Relaxed structures from a DFT study of F on C's site at the Si core of the basal 30° Shockley partial in SiC (P63mc)

They can include metastable forms and reference structures, such as a clean host or a free molecule. Learned potentials proposed many of the starting structures, and made any amorphous part.

The defect in the dipole's cell (C447FSi448, net moment 0.7 μB), relaxed in r2SCAN:
896
Lattice="19.1785 -20.1684 -0.681 18.2296 20.1684 0.7312 0 0 12.3107" pbc="T T T"
C 20.747 -0.311 0.028
Si 17.156 0.312 0.041
Si 20.831 -2.201 0.15
C 15.405 -0.329 0.094
Si 11.872 0.265 0.05
C 17.264 -17.957 0.181
Si 20.831 -17.335 0.189
C 20.886 -15.445 0.245
Si 19.108 -4.73 0.239
C 24.394 -2.914 0.227
C 19.065 -2.833 0.17
Si 15.497 -2.218 0.2
C 15.551 -15.432 0.276
Si 19.112 -14.813 0.255
C 19.141 -12.916 0.291
C 24.503 -12.933 0.318
Si 15.587 -12.287 0.322
Si 20.925 -12.298 0.294
C 15.594 -10.401 0.325
C 20.931 -10.405 0.307
Si 17.37 -9.773 0.304
Si 22.712 -9.777 0.33
C 17.363 -7.879 0.289
C 22.704 -7.876 0.327
Si 15.584 -7.259 0.302
Si 20.917 -7.254 0.291
C 15.565 -5.373 0.277
C 20.899 -5.359 0.252
Si 13.784 -4.753 0.315
Si 24.43 -4.782 0.297
C 13.748 -2.861 0.28
Si 10.251 -2.315 0.338
C 13.807 -12.898 0.359
C 10.258 -10.382 0.424
C 26.289 -10.413 0.39
Si 12.039 -9.768 0.374
C 12.034 -7.887 0.356
Si 10.253 -7.28 0.416
Si 26.283 -7.241 0.403
C 10.25 -5.409 0.422
C 26.272 -5.316 0.383
Si 26.198 -2.513 0.353
Si 28.072 -9.782 0.455
C 28.066 -7.867 0.482
Si 8.479 -4.781 0.495
Si 29.887 -4.702 0.544
C 8.487 -2.904 0.535
F 25.673 -0.864 0.539
C 31.663 -5.35 0.596
C 29.917 -2.797 0.597
Si 4.995 -2.22 0.648
Si 8.666 0.248 0.591
C 3.216 -2.844 0.662
Si 31.74 -2.186 0.681
C 5.07 -0.328 0.745
C 31.842 -0.292 0.811
Si 3.32 0.312 0.772
Si 35.412 0.324 0.826
Si 30.101 0.365 0.857
C 3.422 2.2 0.869
Si 7.049 2.784 0.936
Si 33.737 2.848 0.947
C 8.849 2.114 0.989
C 30.199 2.254 1.002
C 7.091 4.681 0.996
Si 5.303 5.331 0.964
Si 7.113 7.849 1.045
Si 28.494 3.002 1.117
Si 10.7 5.292 1.124
Si 32.02 5.379 1.058
C 10.693 7.207 1.128
C 28.494 4.849 1.153
Si 26.716 5.439 1.236
C 26.71 7.311 1.23
Si 12.474 7.848 1.209
Si 28.492 7.915 1.168
C 12.465 9.75 1.218
Si 24.926 10.407 1.226
C 24.927 12.286 1.221
Si 12.47 12.92 1.249
C 25.006 2.206 1.291
C 12.502 4.682 1.261
C 23.189 4.75 1.322
Si 16.081 5.349 1.331
Si 21.407 5.373 1.345
C 16.055 7.246 1.286
C 21.387 7.265 1.311
Si 17.829 7.877 1.307
Si 23.154 7.905 1.285
C 17.818 9.766 1.293
C 23.149 9.782 1.265
Si 14.248 10.388 1.263
Si 19.596 10.402 1.292
C 14.25 12.291 1.281
C 19.6 12.295 1.298
Si 17.824 12.917 1.307
Si 23.156 12.914 1.268
C 17.847 14.806 1.336
C 23.171 14.795 1.299
Si 16.075 15.439 1.335
Si 21.406 15.434 1.334
C 14.347 2.189 1.427
C 19.715 2.215 1.432
Si 12.528 2.784 1.357
Si 17.923 2.837 1.432
Si 23.218 2.864 1.37
C 17.87 4.726 1.363
C 16.123 17.334 1.393
Si 17.915 17.966 1.411
Si 19.821 0.321 1.547
C 17.993 19.859 1.487
C 18.073 -0.322 1.584
C 23.326 -0.326 1.584
Si 14.459 0.299 1.606
C 19.927 -17.961 1.712
Si 18.163 -17.329 1.729
C 16.401 -2.846 1.739
C 21.721 -2.84 1.721
Si 18.157 -2.211 1.696
Si 23.482 -2.23 1.732
C 12.669 -0.351 1.698
Si 24.995 0.362 1.679
C 18.214 -15.44 1.787
Si 16.447 -14.806 1.815
Si 21.791 -14.822 1.795
C 21.819 -12.922 1.831
Si 18.253 -12.293 1.834
C 18.26 -10.403 1.842
Si 20.038 -9.775 1.843
C 14.696 -7.878 1.849
C 20.031 -7.876 1.832
Si 18.248 -7.255 1.822
C 18.228 -5.366 1.788
C 23.567 -5.372 1.849
Si 16.443 -4.739 1.798
Si 21.77 -4.738 1.795
Si 12.832 -2.232 1.811
C 16.472 -12.912 1.852
Si 12.928 -12.269 1.909
Si 23.606 -12.305 1.855
C 12.929 -10.392 1.904
C 23.609 -10.406 1.876
Si 14.704 -9.769 1.866
Si 25.393 -9.778 1.922
C 25.385 -7.865 1.933
Si 12.914 -7.262 1.884
Si 23.589 -7.262 1.879
C 12.896 -5.376 1.869
Si 11.115 -4.754 1.944
C 27.204 -2.81 1.898
Si 9.365 -9.767 1.972
C 9.362 -7.892 1.96
Si 7.588 -7.27 2.02
Si 28.97 -7.246 2.04
C 7.597 -5.396 2.044
Si 27.198 -4.729 1.96
C 11.07 -2.829 1.952
C 28.981 -5.341 2.058
Si 5.836 -4.747 2.103
Si 7.664 -2.257 2.116
Si 29.043 -2.167 2.139
Si 32.575 -4.722 2.157
C 5.874 -2.854 2.161
C 32.619 -2.824 2.217
Si 2.343 -2.207 2.211
C 7.826 -0.367 2.195
Si 27.56 0.55 2.241
Si 34.422 -2.199 2.257
C 2.414 -0.314 2.288
C 34.501 -0.305 2.35
Si 0.66 0.32 2.308
Si 6.022 0.287 2.274
C 29.198 -0.283 2.382
Si 32.741 0.335 2.378
C 6.125 2.173 2.442
Si 4.341 2.816 2.426
C 32.838 2.221 2.479
Si 31.092 2.868 2.544
C 4.394 4.709 2.486
Si 9.783 2.724 2.62
C 9.794 4.642 2.627
C 31.125 4.756 2.601
Si 8.002 5.303 2.561
C 8.01 7.215 2.589
C 27.61 2.355 2.655
Si 29.375 5.43 2.683
C 29.38 7.305 2.698
Si 9.794 7.841 2.657
C 9.789 9.748 2.684
Si 11.572 10.384 2.748
Si 25.856 2.923 2.814
C 25.825 4.791 2.784
Si 13.398 5.326 2.803
Si 24.054 5.401 2.844
C 13.378 7.229 2.764
C 24.045 7.285 2.82
Si 15.156 7.865 2.813
Si 20.495 7.887 2.848
Si 25.819 7.913 2.774
C 15.144 9.758 2.808
C 20.486 9.772 2.829
C 25.815 9.785 2.756
Si 16.925 10.395 2.829
Si 22.261 10.408 2.809
C 11.571 12.291 2.774
C 16.928 12.292 2.841
C 22.265 12.294 2.809
Si 15.15 12.915 2.83
Si 20.492 12.918 2.837
C 11.612 2.135 2.898
C 22.358 2.224 2.934
C 15.196 4.713 2.871
C 20.531 4.736 2.897
Si 18.747 5.362 2.894
C 18.723 7.256 2.853
C 15.171 14.808 2.859
C 20.512 14.803 2.868
Si 18.744 15.437 2.884
C 18.788 17.33 2.94
C 17.045 2.205 2.981
Si 15.244 2.823 2.955
Si 20.577 2.85 2.959
C 15.413 -0.334 3.139
C 20.693 -0.319 3.118
C 26.058 -0.261 3.069
Si 17.158 0.31 3.098
Si 22.424 0.33 3.093
Si 20.808 -2.208 3.237
C 17.264 -17.957 3.256
Si 20.833 -17.336 3.264
C 20.887 -15.445 3.323
Si 19.113 -14.813 3.332
C 20.891 -5.364 3.339
Si 19.101 -4.734 3.32
C 13.748 -2.865 3.336
C 19.049 -2.839 3.254
C 24.444 -2.81 3.295
Si 15.497 -2.222 3.265
Si 26.228 -2.149 3.345
Si 11.797 0.255 3.299
C 15.552 -15.433 3.352
C 13.809 -12.9 3.436
C 19.141 -12.917 3.368
C 24.501 -12.931 3.396
Si 15.588 -12.287 3.398
Si 20.925 -12.298 3.371
C 15.593 -10.402 3.399
C 20.93 -10.405 3.385
Si 12.038 -9.769 3.449
Si 17.37 -9.773 3.381
Si 22.711 -9.779 3.411
C 12.034 -7.888 3.433
C 17.363 -7.879 3.366
C 22.701 -7.88 3.412
Si 15.584 -7.26 3.379
Si 20.915 -7.256 3.374
C 15.566 -5.374 3.351
Si 13.785 -4.756 3.387
Si 24.473 -4.719 3.379
C 10.256 -10.383 3.502
C 26.288 -10.414 3.47
Si 28.072 -9.782 3.534
Si 10.253 -7.281 3.484
Si 26.281 -7.242 3.488
C 10.249 -5.411 3.492
C 26.274 -5.336 3.468
C 28.067 -7.869 3.561
Si 8.476 -4.786 3.584
Si 29.892 -4.706 3.63
C 8.476 -2.914 3.645
Si 10.231 -2.314 3.599
C 31.668 -5.352 3.674
C 3.216 -2.843 3.733
C 29.923 -2.802 3.686
Si 4.996 -2.219 3.717
Si 31.739 -2.185 3.764
C 5.079 -0.327 3.789
Si 3.324 0.312 3.829
Si 8.595 0.262 3.84
C 31.826 -0.292 3.903
Si 35.412 0.324 3.901
C 3.425 2.2 3.943
Si 30.065 0.36 3.958
Si 7.035 2.799 4.021
Si 33.737 2.848 4.022
Si 5.299 5.335 4.043
C 8.814 2.137 4.085
C 30.194 2.242 4.08
C 7.084 4.691 4.076
Si 32.021 5.378 4.134
Si 7.112 7.849 4.123
C 10.222 -0.504 4.161
Si 28.469 2.924 4.193
C 28.482 4.801 4.223
Si 10.702 5.292 4.199
C 10.694 7.207 4.204
Si 28.489 7.915 4.243
C 12.507 4.686 4.333
Si 26.714 5.42 4.308
C 26.71 7.299 4.303
Si 12.475 7.847 4.287
C 12.466 9.749 4.297
C 23.149 9.781 4.341
Si 14.249 10.388 4.341
Si 24.926 10.408 4.302
C 24.927 12.288 4.298
Si 12.471 12.919 4.327
Si 23.156 12.914 4.343
C 24.997 2.263 4.38
Si 12.541 2.794 4.428
Si 23.224 2.872 4.45
C 17.868 4.725 4.441
C 23.183 4.756 4.399
Si 16.079 5.348 4.41
Si 21.405 5.377 4.423
C 16.054 7.245 4.364
C 21.385 7.268 4.389
Si 17.829 7.877 4.385
Si 23.155 7.902 4.361
C 17.817 9.766 4.371
Si 19.596 10.401 4.37
C 14.251 12.29 4.359
C 19.6 12.294 4.376
Si 17.824 12.917 4.385
C 17.847 14.805 4.414
C 23.171 14.796 4.372
Si 16.076 15.439 4.412
Si 21.406 15.434 4.409
C 14.364 2.191 4.5
C 19.709 2.215 4.515
Si 17.919 2.836 4.512
C 16.123 17.334 4.469
Si 17.915 17.965 4.488
C 23.363 -0.293 4.621
Si 19.795 0.32 4.637
Si 25.11 0.375 4.553
C 17.992 19.859 4.564
C 18.046 -0.322 4.671
Si 14.545 0.298 4.67
C 19.929 -17.962 4.789
Si 18.163 -17.331 4.806
C 16.386 -2.843 4.82
C 21.733 -2.827 4.79
Si 18.144 -2.211 4.778
Si 23.5 -2.182 4.794
C 12.855 -0.366 4.756
C 18.214 -15.441 4.864
Si 16.446 -14.807 4.893
Si 21.788 -14.818 4.874
C 16.472 -12.912 4.929
C 21.818 -12.919 4.909
Si 18.253 -12.293 4.912
Si 23.606 -12.305 4.934
C 18.259 -10.403 4.92
Si 14.709 -9.775 4.944
Si 20.037 -9.775 4.922
C 14.707 -7.891 4.927
C 20.028 -7.877 4.913
Si 18.245 -7.256 4.902
C 12.93 -5.415 4.947
C 18.222 -5.366 4.869
C 23.579 -5.348 4.914
Si 16.437 -4.738 4.878
Si 21.781 -4.726 4.869
C 27.193 -2.747 4.931
Si 12.878 -2.259 4.886
Si 12.927 -12.27 4.984
C 12.929 -10.392 4.981
C 23.609 -10.407 4.955
Si 9.366 -9.762 5.049
Si 25.392 -9.776 5.001
C 9.364 -7.884 5.038
C 25.384 -7.864 5.014
Si 12.931 -7.282 4.961
Si 23.594 -7.247 4.951
Si 11.156 -4.834 5.019
Si 27.187 -4.677 5.007
C 11.171 -3.005 5.022
Si 7.587 -7.272 5.099
Si 28.965 -7.236 5.117
C 7.589 -5.401 5.124
C 28.971 -5.328 5.135
Si 5.827 -4.752 5.182
Si 32.579 -4.723 5.234
C 5.842 -2.868 5.24
Si 7.601 -2.249 5.198
Si 29.019 -2.149 5.222
C 32.626 -2.827 5.293
Si 2.349 -2.207 5.289
Si 34.426 -2.199 5.333
C 7.615 -0.357 5.294
C 2.431 -0.314 5.364
C 34.512 -0.306 5.423
Si 0.667 0.318 5.384
Si 5.926 0.303 5.365
Si 32.758 0.335 5.446
C 29.152 -0.262 5.483
C 6.1 2.186 5.522
Si 4.331 2.828 5.506
C 32.841 2.222 5.553
Si 31.093 2.868 5.615
C 4.388 4.716 5.564
Si 8.004 5.303 5.638
C 27.588 2.378 5.749
Si 9.801 2.737 5.687
C 9.8 4.649 5.704
C 31.125 4.755 5.674
Si 29.373 5.424 5.744
C 8.011 7.215 5.668
Si 9.795 7.841 5.735
C 13.377 7.226 5.843
C 29.379 7.301 5.767
Si 25.819 7.914 5.847
C 9.789 9.748 5.762
C 25.816 9.787 5.831
Si 11.57 10.386 5.826
C 10.247 -0.513 5.901
Si 25.84 2.942 5.886
C 25.824 4.808 5.867
Si 13.396 5.323 5.884
Si 24.053 5.408 5.921
C 18.723 7.256 5.93
C 24.044 7.291 5.897
Si 15.155 7.864 5.892
Si 20.495 7.888 5.925
C 15.144 9.758 5.886
C 20.486 9.773 5.907
Si 16.925 10.395 5.907
Si 22.262 10.408 5.885
C 11.568 12.295 5.852
C 16.929 12.291 5.919
C 22.266 12.296 5.887
Si 15.151 12.915 5.908
Si 20.493 12.919 5.915
C 15.173 14.807 5.937
C 20.514 14.804 5.945
C 11.642 2.153 5.958
C 22.364 2.231 6.013
Si 15.241 2.822 6.037
Si 20.583 2.85 6.037
C 15.194 4.712 5.953
C 20.532 4.738 5.975
Si 18.749 5.362 5.971
Si 18.745 15.438 5.962
C 18.791 17.332 6.017
C 25.953 -0.291 6.066
Si 22.459 0.337 6.145
Si 27.593 0.562 6.118
C 17.043 2.206 6.066
C 20.715 -0.314 6.188
Si 11.873 0.265 6.206
Si 17.156 0.312 6.203
C 17.263 -17.957 6.334
Si 20.831 -17.335 6.344
C 19.056 -2.836 6.327
Si 20.819 -2.203 6.309
C 15.406 -0.329 6.254
C 15.55 -15.433 6.429
C 20.886 -15.445 6.401
Si 19.112 -14.813 6.41
C 19.141 -12.916 6.446
Si 20.926 -12.297 6.449
C 17.362 -7.879 6.446
Si 20.916 -7.251 6.45
C 15.565 -5.374 6.434
C 20.897 -5.358 6.412
Si 19.105 -4.731 6.396
C 13.748 -2.861 6.436
C 24.433 -2.808 6.365
Si 15.497 -2.218 6.358
Si 26.206 -2.142 6.384
C 13.807 -12.899 6.512
C 24.504 -12.934 6.473
Si 15.587 -12.287 6.477
C 15.593 -10.402 6.48
C 20.931 -10.403 6.463
C 26.289 -10.412 6.547
Si 12.039 -9.768 6.528
Si 17.369 -9.773 6.46
Si 22.712 -9.774 6.486
C 12.034 -7.886 6.511
C 22.704 -7.87 6.485
Si 15.583 -7.259 6.458
C 26.277 -5.31 6.535
Si 13.784 -4.753 6.471
Si 24.471 -4.706 6.452
Si 10.251 -2.315 6.494
C 10.259 -10.381 6.577
Si 28.071 -9.777 6.611
C 28.066 -7.863 6.638
Si 10.254 -7.28 6.571
Si 26.283 -7.225 6.56
C 10.25 -5.409 6.577
Si 8.479 -4.781 6.65
Si 29.893 -4.702 6.702
C 8.487 -2.904 6.69
Si 8.666 0.248 6.747
C 31.668 -5.352 6.751
C 3.215 -2.844 6.817
C 29.932 -2.803 6.755
Si 4.995 -2.22 6.803
Si 31.748 -2.189 6.836
C 5.07 -0.328 6.9
Si 3.32 0.312 6.927
C 31.875 -0.296 6.971
Si 35.411 0.323 6.979
Si 30.145 0.351 7.033
C 3.422 2.2 7.024
C 8.849 2.113 7.144
Si 7.049 2.783 7.091
Si 33.736 2.847 7.1
Si 5.303 5.33 7.12
C 30.201 2.248 7.156
C 7.092 4.681 7.152
Si 32.019 5.378 7.21
Si 7.113 7.85 7.201
Si 28.486 2.984 7.268
C 28.493 4.838 7.299
Si 10.7 5.292 7.28
C 10.693 7.207 7.284
Si 28.492 7.917 7.317
C 12.502 4.682 7.417
Si 26.718 5.443 7.379
C 16.055 7.245 7.442
C 26.712 7.314 7.379
Si 12.475 7.849 7.365
Si 23.154 7.905 7.438
C 12.465 9.751 7.374
C 17.818 9.766 7.449
C 23.149 9.783 7.419
Si 14.249 10.388 7.418
Si 19.596 10.402 7.447
Si 24.926 10.407 7.38
C 14.251 12.29 7.437
C 24.927 12.286 7.376
Si 12.471 12.92 7.404
Si 23.156 12.913 7.423
C 25.005 2.263 7.455
Si 12.528 2.784 7.513
Si 23.231 2.874 7.528
C 17.871 4.726 7.519
C 23.186 4.76 7.477
Si 16.081 5.349 7.487
Si 21.407 5.378 7.501
C 21.386 7.269 7.466
Si 17.829 7.877 7.462
C 19.6 12.295 7.453
Si 17.824 12.917 7.462
C 17.847 14.806 7.492
C 23.171 14.795 7.454
Si 16.075 15.44 7.491
Si 21.406 15.434 7.489
C 16.121 17.335 7.548
Si 25.081 0.362 7.592
C 14.347 2.189 7.583
C 19.718 2.216 7.594
Si 17.925 2.837 7.59
Si 17.915 17.966 7.566
C 17.992 19.859 7.641
C 23.36 -0.297 7.709
Si 19.833 0.323 7.718
C 18.082 -0.32 7.752
Si 14.459 0.299 7.764
C 19.926 -17.961 7.867
Si 18.162 -17.33 7.884
C 18.213 -15.441 7.942
C 18.228 -5.364 7.946
Si 21.782 -4.723 7.944
C 16.403 -2.844 7.897
C 21.737 -2.826 7.868
Si 18.16 -2.21 7.857
Si 23.503 -2.183 7.866
C 12.67 -0.351 7.855
Si 16.446 -14.806 7.97
Si 21.791 -14.822 7.95
C 16.472 -12.912 8.007
C 21.82 -12.921 7.986
Si 18.253 -12.293 7.99
Si 23.607 -12.304 8.009
C 18.26 -10.403 7.997
C 23.61 -10.406 8.029
Si 14.705 -9.768 8.022
Si 20.038 -9.773 7.999
C 14.696 -7.877 8.005
C 20.03 -7.875 7.989
Si 12.915 -7.262 8.039
Si 18.248 -7.254 7.979
Si 23.595 -7.242 8.027
C 12.896 -5.375 8.025
C 23.581 -5.343 7.991
Si 16.444 -4.738 7.955
C 27.205 -2.727 8.003
Si 12.832 -2.232 7.967
Si 12.928 -12.267 8.062
C 12.93 -10.39 8.059
Si 9.366 -9.766 8.126
Si 25.393 -9.772 8.076
C 9.362 -7.892 8.115
C 25.386 -7.857 8.087
Si 11.115 -4.754 8.1
Si 27.191 -4.662 8.075
C 11.07 -2.829 8.108
Si 7.589 -7.27 8.175
Si 28.965 -7.231 8.193
C 7.597 -5.396 8.199
C 28.972 -5.322 8.211
Si 5.836 -4.747 8.259
Si 32.575 -4.722 8.313
C 5.874 -2.855 8.316
Si 7.664 -2.257 8.272
Si 29.049 -2.155 8.295
C 7.825 -0.367 8.35
C 32.618 -2.824 8.378
Si 2.342 -2.207 8.367
Si 34.423 -2.198 8.415
C 2.413 -0.314 8.443
Si 6.022 0.287 8.43
C 34.512 -0.305 8.509
Si 0.659 0.32 8.463
Si 32.757 0.334 8.539
Si 27.658 0.566 8.465
C 29.283 -0.288 8.575
C 6.124 2.173 8.597
C 32.842 2.222 8.634
Si 4.341 2.816 8.581
C 4.394 4.709 8.642
Si 31.095 2.871 8.698
Si 8.002 5.303 8.716
C 8.011 7.215 8.745
C 27.626 2.386 8.837
Si 9.782 2.724 8.775
C 9.794 4.642 8.783
C 31.126 4.759 8.753
Si 29.377 5.437 8.828
C 29.38 7.311 8.848
Si 9.794 7.843 8.812
C 9.788 9.75 8.839
Si 25.867 2.967 8.941
C 25.837 4.826 8.933
C 13.378 7.229 8.919
Si 25.82 7.916 8.927
C 25.816 9.787 8.91
Si 11.57 10.388 8.903
C 11.567 12.297 8.929
C 15.196 4.713 9.027
Si 13.399 5.327 8.958
Si 18.75 5.362 9.049
Si 24.058 5.414 8.996
C 18.724 7.256 9.008
C 24.044 7.294 8.975
Si 15.156 7.865 8.969
Si 20.494 7.89 9.002
C 15.144 9.759 8.964
C 20.486 9.774 8.984
Si 16.925 10.395 8.985
Si 22.261 10.409 8.963
C 16.929 12.292 8.997
C 22.265 12.295 8.964
Si 15.15 12.916 8.985
Si 20.492 12.918 8.993
C 15.171 14.808 9.015
C 20.512 14.804 9.023
Si 18.744 15.438 9.04
C 26.085 -0.24 9.097
C 11.611 2.135 9.054
C 17.046 2.206 9.138
C 22.374 2.234 9.093
Si 15.245 2.823 9.111
Si 20.588 2.849 9.116
C 20.533 4.738 9.053
C 18.788 17.33 9.095
C 15.415 -0.333 9.297
C 20.756 -0.308 9.289
Si 17.163 0.311 9.258
Si 22.519 0.344 9.252
C 17.265 -17.957 9.413
Si 20.832 -17.336 9.42
C 19.067 -2.831 9.41
C 24.454 -2.795 9.437
Si 15.499 -2.221 9.422
Si 20.835 -2.198 9.391
C 15.551 -15.432 9.508
C 20.886 -15.445 9.478
Si 19.112 -14.813 9.487
C 19.141 -12.916 9.524
Si 20.925 -12.298 9.526
C 20.931 -10.405 9.539
Si 17.37 -9.773 9.537
C 17.363 -7.879 9.522
Si 15.584 -7.259 9.535
Si 20.917 -7.251 9.526
C 15.566 -5.373 9.507
C 20.898 -5.355 9.49
Si 13.786 -4.755 9.543
Si 19.108 -4.728 9.474
Si 24.477 -4.703 9.525
C 13.749 -2.864 9.493
Si 26.222 -2.104 9.451
Si 11.796 0.255 9.454
C 13.808 -12.897 9.591
C 24.501 -12.93 9.551
Si 15.588 -12.287 9.553
C 15.594 -10.401 9.555
C 26.289 -10.412 9.623
Si 12.039 -9.768 9.605
Si 22.711 -9.778 9.56
C 12.034 -7.887 9.589
C 22.701 -7.878 9.555
Si 10.253 -7.281 9.64
Si 26.284 -7.227 9.634
C 10.249 -5.411 9.648
C 26.281 -5.307 9.606
C 10.258 -10.38 9.657
Si 28.071 -9.778 9.688
C 28.066 -7.862 9.714
Si 8.476 -4.787 9.739
C 31.663 -5.349 9.83
Si 29.887 -4.699 9.782
C 8.475 -2.914 9.801
Si 10.231 -2.314 9.754
C 3.216 -2.843 9.889
C 29.911 -2.799 9.853
Si 4.996 -2.22 9.872
Si 31.735 -2.182 9.925
C 5.079 -0.327 9.944
Si 3.324 0.312 9.984
Si 8.594 0.262 9.995
C 31.85 -0.29 10.071
Si 35.415 0.324 10.06
Si 30.099 0.369 10.125
C 3.425 2.2 10.098
C 8.814 2.137 10.241
C 30.207 2.255 10.239
Si 7.035 2.799 10.177
Si 33.738 2.849 10.179
C 7.083 4.691 10.231
Si 5.3 5.336 10.198
C 10.221 -0.505 10.317
Si 28.493 2.972 10.349
Si 32.021 5.381 10.289
Si 7.112 7.85 10.278
C 28.493 4.836 10.376
Si 10.702 5.293 10.354
C 10.694 7.208 10.359
Si 12.475 7.849 10.442
Si 28.491 7.918 10.398
C 25.014 2.356 10.497
C 12.507 4.687 10.488
Si 26.718 5.437 10.462
C 16.055 7.245 10.52
C 21.384 7.273 10.543
C 26.711 7.311 10.461
Si 17.829 7.877 10.54
Si 23.154 7.907 10.516
C 12.465 9.751 10.452
C 17.818 9.766 10.526
C 23.149 9.784 10.497
Si 14.248 10.389 10.496
Si 19.596 10.402 10.526
Si 24.927 10.408 10.457
C 14.249 12.291 10.515
C 19.601 12.294 10.532
C 24.928 12.288 10.453
Si 12.469 12.922 10.482
Si 17.824 12.917 10.54
Si 23.157 12.914 10.499
C 23.172 14.796 10.527
Si 25.324 0.525 10.615
Si 12.541 2.795 10.584
Si 23.233 2.896 10.595
C 17.87 4.725 10.597
C 23.183 4.775 10.554
Si 16.08 5.348 10.565
Si 21.405 5.384 10.577
C 17.847 14.806 10.57
Si 16.076 15.439 10.569
Si 21.406 15.434 10.565
C 16.123 17.334 10.627
Si 17.916 17.966 10.645
C 14.363 2.191 10.654
C 19.714 2.215 10.669
Si 17.922 2.836 10.667
C 17.994 19.858 10.722
C 18.062 -0.319 10.825
C 23.537 -0.268 10.832
Si 14.543 0.298 10.825
Si 19.821 0.321 10.791
C 19.929 -17.962 10.945
C 21.765 -2.812 10.946
Si 18.153 -2.208 10.932
Si 23.548 -2.18 10.95
C 12.853 -0.366 10.911
Si 18.164 -17.331 10.962
C 18.214 -15.441 11.02
Si 16.446 -14.806 11.049
Si 21.788 -14.818 11.029
C 18.226 -5.363 11.022
Si 16.439 -4.736 11.033
Si 21.789 -4.722 11.019
C 16.393 -2.841 10.974
Si 12.878 -2.259 11.041
C 16.471 -12.911 11.085
C 21.818 -12.919 11.064
Si 12.928 -12.267 11.141
Si 18.252 -12.293 11.067
Si 23.606 -12.304 11.088
C 12.93 -10.39 11.137
C 18.259 -10.403 11.075
C 23.61 -10.405 11.107
Si 14.709 -9.774 11.099
Si 20.038 -9.775 11.075
C 14.707 -7.89 11.082
C 20.03 -7.876 11.065
Si 12.932 -7.282 11.117
Si 18.246 -7.254 11.056
Si 23.591 -7.26 11.095
C 12.93 -5.415 11.102
C 23.575 -5.371 11.051
Si 27.183 -4.688 11.148
C 27.158 -2.701 11.115
Si 9.367 -9.762 11.205
Si 25.394 -9.776 11.153
C 9.365 -7.884 11.194
C 25.387 -7.861 11.162
Si 11.155 -4.834 11.174
C 11.171 -3.005 11.177
Si 7.587 -7.272 11.255
Si 28.962 -7.236 11.271
C 7.589 -5.401 11.28
C 28.964 -5.323 11.289
Si 5.827 -4.752 11.337
Si 32.576 -4.722 11.39
C 5.842 -2.868 11.396
Si 2.349 -2.207 11.444
Si 7.601 -2.249 11.353
Si 29.004 -2.125 11.381
C 7.614 -0.357 11.449
C 32.622 -2.826 11.453
Si 34.424 -2.198 11.491
C 2.432 -0.314 11.52
Si 0.668 0.318 11.541
Si 5.926 0.303 11.521
C 34.514 -0.305 11.585
C 29.107 -0.231 11.614
Si 32.762 0.336 11.61
C 6.1 2.186 11.678
C 32.844 2.224 11.713
Si 4.331 2.828 11.661
C 4.388 4.717 11.719
Si 9.801 2.737 11.843
Si 31.098 2.874 11.775
C 31.127 4.761 11.833
Si 8.004 5.303 11.793
C 8.011 7.216 11.822
C 27.617 2.459 11.904
C 9.8 4.65 11.859
Si 29.377 5.437 11.905
C 29.38 7.31 11.927
Si 9.795 7.841 11.889
C 9.788 9.749 11.916
Si 27.448 0.636 12.04
Si 25.854 2.97 12.027
C 25.82 4.825 12.033
Si 13.396 5.323 12.039
C 13.377 7.227 11.998
Si 15.155 7.864 12.047
Si 25.819 7.917 12.007
C 15.143 9.758 12.041
C 25.816 9.789 11.989
Si 11.569 10.387 11.981
Si 22.262 10.409 12.042
C 11.566 12.298 12.007
C 22.266 12.296 12.042
C 10.246 -0.513 12.056
C 11.642 2.154 12.113
C 15.194 4.712 12.107
C 20.534 4.737 12.129
Si 18.75 5.362 12.127
Si 24.05 5.417 12.077
C 18.724 7.256 12.086
C 24.042 7.296 12.054
Si 20.495 7.889 12.081
C 20.486 9.774 12.063
Si 16.925 10.395 12.062
C 16.928 12.291 12.074
Si 15.15 12.916 12.063
Si 20.493 12.919 12.071
C 15.171 14.808 12.093
C 20.514 14.804 12.101
Si 18.746 15.438 12.118
C 17.042 2.206 12.218
C 22.375 2.233 12.158
Si 15.24 2.822 12.19
Si 20.586 2.85 12.189
C 18.792 17.332 12.173
Si 22.506 0.342 12.295
